Relaxed surfaces of AgHg2AlTe4 (I-42m)

Miller indices refer to the conventional cell with roughly a = 6.5 Å, c = 12.8 Å. A slab's termination, or an adsorbate's site, needn't be the most stable one. Unless it was free, the lattice is the bulk crystal's, which may come from another functional.

A (001) slab with H added as an adsorbate (2 Ag, 2 Al, 1 H, 4 Hg and 8 Te atoms), relaxed in RPBE with the first 11 atoms held:
17
Lattice="6.625 0 0 0 6.625 0 0 0 27.3647" pbc="T T F"
Hg 0 3.313 7.35
Te 2.029 1.585 7.593
Te 4.596 5.04 7.593
Ag 0 0 9.032
Al 3.313 3.313 9.246
Te 4.944 1.748 10.695
Te 1.681 4.877 10.695
Hg 3.313 0 12.35
Hg 0 3.313 12.515
Te 1.632 1.565 14.17
Te 4.993 5.06 14.17
Al 0.006 6.619 15.609
Ag 3.319 3.306 15.785
H 0.009 3.299 17.146
Te 5.369 1.806 17.188
Te 1.268 4.806 17.189
Hg 3.346 6.588 18.432

A (001) slab with H added as an adsorbate (2 Ag, 2 Al, 1 H, 4 Hg and 8 Te atoms), relaxed in RPBE with the first 11 atoms held:
17
Lattice="6.625 0 0 0 6.625 0 0 0 27.3647" pbc="T T F"
Hg 0 3.313 7.35
Te 2.029 1.585 7.593
Te 4.596 5.04 7.593
Ag 0 0 9.032
Al 3.313 3.313 9.246
Te 4.944 1.748 10.695
Te 1.681 4.877 10.695
Hg 3.313 0 12.35
Hg 0 3.313 12.515
Te 1.632 1.565 14.17
Te 4.993 5.06 14.17
Al 0.057 6.556 15.622
Ag 3.306 3.288 15.819
Te 1.289 4.769 17.08
Te 5.177 1.551 17.181
H 4.087 0.289 17.427
Hg 1.854 6.034 20.314

A (001) slab with H added as an adsorbate (2 Ag, 2 Al, 1 H, 4 Hg and 8 Te atoms, net moment 1 μB), relaxed in RPBE with the first 11 atoms held:
17
Lattice="6.625 0 0 0 6.625 0 0 0 27.3647" pbc="T T F"
Hg 0 3.313 7.35
Te 2.029 1.585 7.593
Te 4.596 5.04 7.593
Ag 0 0 9.032
Al 3.313 3.313 9.246
Te 4.944 1.748 10.695
Te 1.681 4.877 10.695
Hg 3.313 0 12.35
Hg 0 3.313 12.515
Te 1.632 1.565 14.17
Te 4.993 5.06 14.17
Al 0.048 6.565 15.62
Ag 3.374 3.247 15.805
Te 1.279 4.715 17.053
Te 5.204 1.53 17.246
H 4.114 0.264 17.463
Hg 1.673 6.179 19.918

A (001) slab with H added as an adsorbate (2 Ag, 2 Al, 1 H, 4 Hg and 8 Te atoms), relaxed in RPBE with the first 11 atoms held:
17
Lattice="6.625 0 0 0 6.625 0 0 0 27.3647" pbc="T T F"
Hg 0 3.313 7.35
Te 2.029 1.585 7.593
Te 4.596 5.04 7.593
Ag 0 0 9.032
Al 3.313 3.313 9.246
Te 4.944 1.748 10.695
Te 1.681 4.877 10.695
Hg 3.313 0 12.35
Hg 0 3.313 12.515
Te 1.632 1.565 14.17
Te 4.993 5.06 14.17
Al 0.004 6.582 15.57
Ag 3.123 2.927 16.178
Te 5.205 1.267 17.422
H 4.056 3.81 17.428
Te 0.949 4.917 17.37
Hg 3.607 5.689 17.504

A (001) slab (2 Ag, 2 Al, 4 Hg and 8 Te atoms), relaxed in RPBE with the first 11 atoms held:
16
Lattice="6.625 0 0 0 6.625 0 0 0 27.3647" pbc="T T F"
Hg 0 3.313 7.35
Te 2.029 1.585 7.593
Te 4.596 5.04 7.593
Ag 0 0 9.032
Al 3.313 3.313 9.246
Te 4.944 1.748 10.695
Te 1.681 4.877 10.695
Hg 3.313 0 12.35
Hg 0 3.313 12.515
Te 1.632 1.565 14.17
Te 4.993 5.06 14.17
Al 0.002 6.624 15.617
Ag 3.31 3.313 15.83
Te 5.341 1.722 17.264
Te 1.281 4.897 17.266
Hg 3.317 6.615 17.499
